Relaxed point defects in TiVC (I-42d)

Each is one defect in a periodic cell, named by the atoms that it adds and removes. Nearby atoms may have rearranged, and its site needn't be the most stable one. Unless it was free, the lattice is the bulk crystal's, which may come from another functional.

O in place of one C atom (C23OTi24V24), relaxed in r2SCAN:
72
Lattice="-6.8991 6.8991 0 10.3487 -10.3487 -9.0734 -27.5966 13.7983 12.0979" pbc="T T T"
C 8.545 -8.625 -8.318
Ti 5.204 -6.61 -6.808
V 1.765 -3.076 -6.804
V 3.087 -5.205 -5.29
C 5.096 -5.179 -5.288
Ti -0.287 -1.756 -5.295
Ti -1.759 -3.743 -3.819
Ti 1.75 -3.162 -3.782
C -1.717 -1.655 -3.772
V -5.199 -0.371 -3.771
V -1.69 0.365 -3.777
C -5.177 1.642 -3.79
V -0.367 -1.763 -2.263
C -5.253 -1.729 -2.261
Ti -3.159 -1.703 -2.266
C 1.645 -1.726 -2.266
C -8.538 1.739 -2.282
Ti -3.735 1.699 -2.276
V -6.528 1.757 -2.27
Ti -8.598 0.291 -0.77
Ti -1.695 0.289 -0.758
C -5.165 1.81 -0.76
V -8.654 3.081 -0.758
V -5.134 3.821 -0.755
C -8.621 5.094 -0.752
Ti -5.191 -0.286 -0.748
V -12.038 3.823 -0.745
Ti -6.61 1.751 0.747
V -10.718 1.699 0.756
C -8.705 1.724 0.751
V -3.816 1.684 0.756
Ti -14.083 5.159 0.758
C -11.988 5.174 0.773
V -9.977 5.21 0.762
Ti -7.183 5.153 0.76
Ti -15.537 3.168 2.27
Ti -8.651 3.164 2.264
Ti -12.058 3.747 2.302
C -15.51 5.264 2.281
C -8.62 5.26 2.279
V -19.006 6.536 2.273
V -12.105 6.564 2.264
V -15.488 7.275 2.266
C -18.973 8.557 2.264
C -12.076 8.55 2.26
V -14.153 5.141 3.786
Ti -16.959 5.204 3.779
O -12.13 5.173 3.781
Ti -10.055 5.201 3.778
C -22.334 8.631 3.781
Ti -17.531 8.602 3.779
C -15.436 8.632 3.782
V -20.321 8.67 3.785
V -13.425 8.654 3.784
Ti -18.998 6.613 5.292
Ti -15.485 7.187 5.292
C -18.963 8.701 5.304
V -22.457 9.979 5.299
V -18.938 10.688 5.304
C -22.418 11.991 5.285
V -17.614 8.595 6.817
Ti -20.408 8.656 6.806
Ti -20.982 12.048 6.801
C -25.788 12.078 6.808
V -23.774 12.107 6.804
Ti -22.446 10.063 8.318
C -22.419 12.158 8.317
V -25.906 13.43 8.322
C -25.877 15.441 8.325
Ti -23.857 12.104 9.828
C -29.235 15.529 9.832
V -27.222 15.561 9.839
